Relaxed structures from a DFT study of NbCl5 adsorbed on Si(100)-(2×1), with one Cl on each dimer atom

They can include metastable forms and reference structures, such as a clean host or a free molecule. Learned potentials proposed many of the starting structures, and made any amorphous part.

A slab (Cl13H16NbSi56), relaxed in r2SCAN+rVV10 with the first 32 atoms held:
86
Lattice="10.8715 0 0 0 10.8715 0 0 0 32" pbc="T T F"
H 0.805 0.805 5.004
H 6.24 0.804 5
H 1.913 1.913 5.004
H 7.35 1.914 5
H 3.523 3.523 5.004
H 8.958 3.522 5
H 4.63 4.63 5.004
H 10.068 4.632 5
H 0.804 6.24 5
H 6.241 6.241 5.004
H 7.348 7.348 5.004
H 1.914 7.35 5
H 3.522 8.958 5
H 8.959 8.959 5.004
H 4.632 10.068 5
H 10.066 10.066 5.004
Si 0 0 5.927
Si 5.436 0 5.927
Si 2.718 2.718 5.927
Si 8.154 2.718 5.927
Si 0 5.436 5.927
Si 5.436 5.436 5.927
Si 2.718 8.154 5.927
Si 8.154 8.154 5.927
Si 4.077 1.359 7.286
Si 9.513 1.359 7.286
Si 1.359 4.077 7.286
Si 6.795 4.077 7.286
Si 4.077 6.795 7.286
Si 9.513 6.795 7.286
Si 1.359 9.513 7.286
Si 6.795 9.513 7.286
Si 8.133 0.021 8.645
Si 5.459 2.694 8.642
Si 10.849 2.74 8.644
Si 8.177 5.414 8.64
Si 2.696 5.458 8.643
Si 0.02 8.134 8.643
Si 5.414 8.176 8.644
Si 2.74 10.849 8.64
Si 1.357 1.353 9.92
Si 4.079 4.075 9.919
Si 6.801 6.796 9.92
Si 9.512 9.512 9.928
Si 6.795 1.359 10.08
Si 9.509 4.077 10.078
Si 1.357 6.796 10.076
Si 4.076 9.516 10.078
Si 2.721 2.71 11.235
Si 5.444 5.433 11.235
Si 8.154 8.153 11.252
Si 0.001 10.87 11.251
Si 5.435 0.002 11.479
Si 8.151 2.719 11.479
Si 10.866 5.44 11.472
Si 2.714 8.159 11.471
Si 9.578 1.295 12.729
Si 4.008 1.427 12.732
Si 1.418 4.002 12.702
Si 6.727 4.146 12.732
Si 4.152 6.735 12.701
Si 9.447 6.861 12.736
Si 6.858 9.447 12.73
Si 1.292 9.578 12.736
Si 2.213 0.504 13.949
Si 0.504 2.218 13.942
Si 4.927 3.226 13.948
Si 3.216 4.938 13.887
Si 7.649 5.94 13.949
Si 5.935 7.648 13.943
Si 8.654 10.371 13.942
Si 10.365 8.66 13.954
Cl 2.574 5.582 15.754
Cl 2.707 0.01 15.884
Cl 8.15 0.003 15.873
Cl 0.019 2.74 15.87
Cl 5.415 2.738 15.883
Cl 8.143 5.445 15.885
Cl 5.408 8.128 15.872
Cl 10.843 8.181 15.896
Cl 2.773 3.067 18.428
Cl 0.518 5.323 18.526
Cl 5.029 5.337 18.451
Cl 2.763 7.582 18.572
Nb 2.787 5.303 19.007
Cl 2.823 5.232 21.243

A slab (Cl13H16NbSi56), relaxed in r2SCAN+rVV10 with the first 32 atoms held:
86
Lattice="10.8715 0 0 0 10.8715 0 0 0 32" pbc="T T F"
H 0.805 0.805 5.004
H 6.24 0.804 5
H 1.913 1.913 5.004
H 7.35 1.914 5
H 3.523 3.523 5.004
H 8.958 3.522 5
H 4.63 4.63 5.004
H 10.068 4.632 5
H 0.804 6.24 5
H 6.241 6.241 5.004
H 7.348 7.348 5.004
H 1.914 7.35 5
H 3.522 8.958 5
H 8.959 8.959 5.004
H 4.632 10.068 5
H 10.066 10.066 5.004
Si 0 0 5.927
Si 5.436 0 5.927
Si 2.718 2.718 5.927
Si 8.154 2.718 5.927
Si 0 5.436 5.927
Si 5.436 5.436 5.927
Si 2.718 8.154 5.927
Si 8.154 8.154 5.927
Si 4.077 1.359 7.286
Si 9.513 1.359 7.286
Si 1.359 4.077 7.286
Si 6.795 4.077 7.286
Si 4.077 6.795 7.286
Si 9.513 6.795 7.286
Si 1.359 9.513 7.286
Si 6.795 9.513 7.286
Si 8.132 0.022 8.643
Si 5.457 2.696 8.643
Si 10.85 2.74 8.643
Si 8.176 5.414 8.643
Si 2.696 5.458 8.643
Si 0.022 8.132 8.643
Si 5.414 8.176 8.643
Si 2.74 10.85 8.643
Si 1.36 1.36 9.922
Si 4.077 4.077 9.923
Si 6.794 6.794 9.922
Si 9.513 9.513 9.922
Si 6.795 1.359 10.077
Si 9.513 4.077 10.077
Si 1.359 6.795 10.077
Si 4.077 9.513 10.077
Si 0.001 0.001 11.242
Si 2.718 2.719 11.245
Si 5.435 5.436 11.245
Si 8.153 8.153 11.242
Si 5.435 0.001 11.474
Si 8.153 2.719 11.474
Si 0 5.436 11.474
Si 2.718 8.154 11.474
Si 9.579 1.294 12.722
Si 4.012 1.426 12.727
Si 1.425 4.012 12.726
Si 6.728 4.142 12.726
Si 4.142 6.729 12.726
Si 9.446 6.86 12.723
Si 6.86 9.446 12.722
Si 1.294 9.58 12.723
Si 2.214 0.504 13.939
Si 0.503 2.215 13.938
Si 4.933 3.222 13.942
Si 3.221 4.933 13.942
Si 7.65 5.94 13.938
Si 5.939 7.651 13.938
Si 10.368 8.658 13.933
Si 8.656 10.369 13.932
Cl 2.713 0.004 15.873
Cl 8.145 0.009 15.861
Cl 0.001 2.716 15.871
Cl 5.431 2.723 15.876
Cl 2.722 5.432 15.876
Cl 8.151 5.44 15.872
Cl 0.006 8.148 15.864
Cl 5.439 8.152 15.871
Cl 0.047 0.063 18.446
Cl 8.096 8.097 18.443
Cl 7.851 0.29 19.471
Cl 0.281 7.878 19.498
Nb 9.502 9.52 19.524
Cl 9.491 9.528 21.79

A slab (Cl13H16NbSi56), relaxed in r2SCAN+rVV10 with the first 32 atoms held:
86
Lattice="10.8715 0 0 0 10.8715 0 0 0 32" pbc="T T F"
H 0.805 0.805 5.004
H 6.24 0.804 5
H 1.913 1.913 5.004
H 7.35 1.914 5
H 3.523 3.523 5.004
H 8.958 3.522 5
H 4.63 4.63 5.004
H 10.068 4.632 5
H 0.804 6.24 5
H 6.241 6.241 5.004
H 7.348 7.348 5.004
H 1.914 7.35 5
H 3.522 8.958 5
H 8.959 8.959 5.004
H 4.632 10.068 5
H 10.066 10.066 5.004
Si 0 0 5.927
Si 5.436 0 5.927
Si 2.718 2.718 5.927
Si 8.154 2.718 5.927
Si 0 5.436 5.927
Si 5.436 5.436 5.927
Si 2.718 8.154 5.927
Si 8.154 8.154 5.927
Si 4.077 1.359 7.286
Si 9.513 1.359 7.286
Si 1.359 4.077 7.286
Si 6.795 4.077 7.286
Si 4.077 6.795 7.286
Si 9.513 6.795 7.286
Si 1.359 9.513 7.286
Si 6.795 9.513 7.286
Si 8.133 0.022 8.642
Si 5.458 2.696 8.643
Si 10.85 2.74 8.642
Si 8.176 5.414 8.643
Si 2.696 5.458 8.643
Si 0.022 8.132 8.643
Si 5.414 8.176 8.643
Si 2.74 10.85 8.643
Si 1.358 1.359 9.922
Si 4.077 4.078 9.922
Si 6.795 6.795 9.922
Si 9.514 9.514 9.922
Si 6.795 1.359 10.077
Si 9.513 4.077 10.077
Si 1.36 6.795 10.077
Si 4.077 9.512 10.077
Si 0.001 0 11.246
Si 2.717 2.719 11.242
Si 5.436 5.437 11.245
Si 8.154 8.156 11.242
Si 5.436 -0.001 11.473
Si 8.155 2.717 11.473
Si 0.001 5.436 11.473
Si 2.718 8.154 11.476
Si 9.579 1.294 12.727
Si 4.01 1.424 12.721
Si 1.425 4.012 12.725
Si 6.731 4.142 12.723
Si 4.143 6.73 12.727
Si 9.449 6.863 12.721
Si 6.861 9.448 12.725
Si 1.294 9.578 12.728
Si 2.216 0.505 13.94
Si 0.505 2.215 13.939
Si 4.932 3.22 13.931
Si 3.223 4.931 13.938
Si 7.653 5.94 13.931
Si 5.942 7.65 13.938
Si 10.368 8.657 13.941
Si 8.657 10.368 13.939
Cl 2.716 0.014 15.876
Cl 0.009 2.715 15.874
Cl 5.423 2.704 15.864
Cl 2.726 5.42 15.875
Cl 8.171 5.45 15.863
Cl 5.453 8.147 15.875
Cl 10.86 8.159 15.876
Cl 8.158 10.866 15.873
Cl 8.194 2.68 18.35
Cl 5.379 5.491 18.501
Cl 5.179 2.401 19.49
Nb 6.812 4.059 19.525
Cl 8.467 5.692 19.501
Cl 6.852 4.009 21.792

A slab (Cl13H16NbSi56), relaxed in r2SCAN+rVV10 with the first 32 atoms held:
86
Lattice="10.8715 0 0 0 10.8715 0 0 0 32" pbc="T T F"
H 0.805 0.805 5.004
H 6.24 0.804 5
H 1.913 1.913 5.004
H 7.35 1.914 5
H 3.523 3.523 5.004
H 8.958 3.522 5
H 4.63 4.63 5.004
H 10.068 4.632 5
H 0.804 6.24 5
H 6.241 6.241 5.004
H 7.348 7.348 5.004
H 1.914 7.35 5
H 3.522 8.958 5
H 8.959 8.959 5.004
H 4.632 10.068 5
H 10.066 10.066 5.004
Si 0 0 5.927
Si 5.436 0 5.927
Si 2.718 2.718 5.927
Si 8.154 2.718 5.927
Si 0 5.436 5.927
Si 5.436 5.436 5.927
Si 2.718 8.154 5.927
Si 8.154 8.154 5.927
Si 4.077 1.359 7.286
Si 9.513 1.359 7.286
Si 1.359 4.077 7.286
Si 6.795 4.077 7.286
Si 4.077 6.795 7.286
Si 9.513 6.795 7.286
Si 1.359 9.513 7.286
Si 6.795 9.513 7.286
Si 8.132 0.023 8.644
Si 5.458 2.696 8.64
Si 10.85 2.74 8.645
Si 8.178 5.413 8.642
Si 2.696 5.458 8.644
Si 0.023 8.132 8.64
Si 5.414 8.176 8.643
Si 2.738 10.852 8.643
Si 1.359 1.36 9.928
Si 4.075 4.071 9.92
Si 6.797 6.793 9.918
Si 9.519 9.515 9.92
Si 6.794 1.363 10.078
Si 9.513 4.077 10.08
Si 1.355 6.796 10.078
Si 4.075 9.515 10.076
Si 5.439 5.428 11.235
Si 8.162 8.151 11.235
Si 0.001 0 11.251
Si 2.719 2.718 11.251
Si 5.432 0.007 11.471
Si 8.153 2.721 11.479
Si 10.87 5.437 11.479
Si 2.712 8.158 11.471
Si 9.576 1.294 12.729
Si 4.01 1.425 12.736
Si 1.425 4.014 12.729
Si 6.726 4.145 12.731
Si 4.136 6.72 12.7
Si 9.445 6.864 12.731
Si 6.87 9.454 12.7
Si 1.294 9.58 12.736
Si 0.5 2.219 13.942
Si 4.932 3.223 13.949
Si 3.223 4.937 13.942
Si 7.645 5.945 13.947
Si 5.934 7.657 13.885
Si 10.367 8.659 13.949
Si 8.653 10.367 13.942
Si 2.212 0.507 13.953
Cl 5.289 8.303 15.75
Cl 2.689 0.03 15.896
Cl 5.426 2.73 15.884
Cl 10.868 2.723 15.872
Cl 2.74 5.462 15.871
Cl 8.131 5.459 15.883
Cl 10.861 8.165 15.884
Cl 8.129 10.85 15.871
Cl 5.503 5.83 18.442
Cl 7.765 8.093 18.445
Cl 3.251 8.09 18.54
Cl 5.502 10.342 18.538
Nb 5.524 8.07 19.004
Cl 5.569 8.023 21.24

A slab (Cl13H16NbSi56), relaxed in r2SCAN+rVV10 with the first 32 atoms held:
86
Lattice="10.8715 0 0 0 10.8715 0 0 0 32" pbc="T T F"
H 0.805 0.805 5.004
H 6.24 0.804 5
H 1.913 1.913 5.004
H 7.35 1.914 5
H 3.523 3.523 5.004
H 8.958 3.522 5
H 4.63 4.63 5.004
H 10.068 4.632 5
H 0.804 6.24 5
H 6.241 6.241 5.004
H 7.348 7.348 5.004
H 1.914 7.35 5
H 3.522 8.958 5
H 8.959 8.959 5.004
H 4.632 10.068 5
H 10.066 10.066 5.004
Si 0 0 5.927
Si 5.436 0 5.927
Si 2.718 2.718 5.927
Si 8.154 2.718 5.927
Si 0 5.436 5.927
Si 5.436 5.436 5.927
Si 2.718 8.154 5.927
Si 8.154 8.154 5.927
Si 4.077 1.359 7.286
Si 9.513 1.359 7.286
Si 1.359 4.077 7.286
Si 6.795 4.077 7.286
Si 4.077 6.795 7.286
Si 9.513 6.795 7.286
Si 1.359 9.513 7.286
Si 6.795 9.513 7.286
Si 8.132 0.023 8.64
Si 5.458 2.696 8.644
Si 10.852 2.738 8.643
Si 8.176 5.414 8.643
Si 2.696 5.458 8.64
Si 0.023 8.132 8.644
Si 5.412 8.177 8.642
Si 2.739 10.85 8.645
Si 1.359 1.359 9.928
Si 4.071 4.075 9.92
Si 6.793 6.797 9.918
Si 9.514 9.518 9.92
Si 6.795 1.355 10.078
Si 9.514 4.075 10.076
Si 1.363 6.794 10.078
Si 4.077 9.512 10.08
Si 5.428 5.439 11.235
Si 8.15 8.162 11.235
Si -0.001 0 11.251
Si 2.717 2.719 11.251
Si 8.158 2.712 11.471
Si 0.006 5.431 11.471
Si 2.72 8.152 11.479
Si 5.437 10.869 11.479
Si 9.579 1.293 12.736
Si 4.013 1.424 12.729
Si 1.424 4.01 12.736
Si 6.719 4.135 12.7
Si 4.145 6.726 12.731
Si 9.454 6.87 12.701
Si 6.864 9.444 12.731
Si 1.293 9.575 12.73
Si 2.218 0.499 13.942
Si 4.936 3.222 13.941
Si 3.223 4.931 13.949
Si 7.656 5.933 13.885
Si 5.944 7.644 13.947
Si 10.367 8.652 13.942
Si 8.658 10.366 13.949
Si 0.507 2.211 13.954
Cl 8.301 5.287 15.751
Cl 0.03 2.688 15.897
Cl 5.46 2.737 15.87
Cl 2.729 5.425 15.884
Cl 5.458 8.131 15.883
Cl 10.848 8.127 15.871
Cl 2.723 10.866 15.872
Cl 8.163 10.86 15.884
Cl 5.812 5.49 18.436
Cl 8.076 7.752 18.449
Cl 8.073 3.239 18.532
Cl 10.325 5.489 18.547
Nb 8.051 5.51 19.004
Cl 7.995 5.549 21.239
